Relaxed point defects in Y2C3N6 (C2/m)

Each is one defect in a periodic cell, named by the atoms that it adds and removes. Nearby atoms may have rearranged, and its site needn't be the most stable one. Unless it was free, the lattice is the bulk crystal's, which may come from another functional.

Y in place of one N atom (C18N35Y13, charge -1, atomic moments summing to 0.6 μB), loosely relaxed in r2SCAN:
66
Lattice="6.6266 -5.668 5.1671 6.6266 5.668 5.1671 -1.046 0 10.3861" pbc="T T T"
N 0.066 -0.003 1.234
Y 1.662 0.002 2.951
N 4.138 -0.003 3.44
N 1.95 -1.833 4.426
N 1.957 1.83 4.423
C 4.279 -0.002 4.685
C 6.592 -1.924 5.245
C 6.589 1.92 5.236
C 1.945 -1.917 5.64
C 1.945 1.921 5.637
N 4.3 -3.803 5.949
N 4.365 -0.001 5.889
N 4.299 3.801 5.947
N -0.566 0.004 6.387
N 6.643 -1.926 6.466
N 6.638 1.909 6.457
N 1.965 -2.004 6.871
N 1.966 2.009 6.868
Y 4.407 -1.83 7.588
Y 4.409 1.842 7.581
Y 8.277 -1.949 8.097
Y 1.028 0.002 8.089
Y 8.275 1.946 8.092
N 3.194 0.002 8.385
N 10.687 -1.855 8.67
N 10.686 1.851 8.673
N 6.204 -2.279 9.221
N 6.201 2.275 9.213
C 4.066 0.003 9.325
N 8.339 0 9.62
C 10.83 -1.86 9.91
C 10.828 1.855 9.913
C 13.24 0.001 10.345
C 6.176 -2.418 10.441
Y 5.923 -0.005 10.424
C 6.173 2.411 10.433
C 1.385 -1.848 10.831
C 8.509 0.003 10.836
C 1.39 1.852 10.828
N 3.696 -3.815 11.134
N 3.7 3.816 11.129
N 6.074 -2.164 11.658
N 6.077 2.163 11.651
N 1.559 -1.84 12.064
N 8.532 0.003 12.067
N 1.566 1.842 12.062
Y 11.148 0.001 12.595
Y 3.937 -1.945 12.69
Y 3.936 1.943 12.685
Y 7.655 -1.905 13.385
Y 7.656 1.906 13.382
N 10.118 -1.831 13.853
N 10.118 1.833 13.857
N 12.724 0.001 14.275
N 5.5 -1.936 14.404
N 5.501 1.943 14.395
N 7.848 -3.795 14.8
N 7.846 3.8 14.802
N 7.822 0.003 14.852
C 10.242 -1.842 15.089
C 10.24 1.842 15.093
C 12.704 0.002 15.5
C 7.931 0.001 16.058
N 8.088 -0.002 17.29
Y 10.539 -0.001 17.802
N 12.113 0.005 19.51
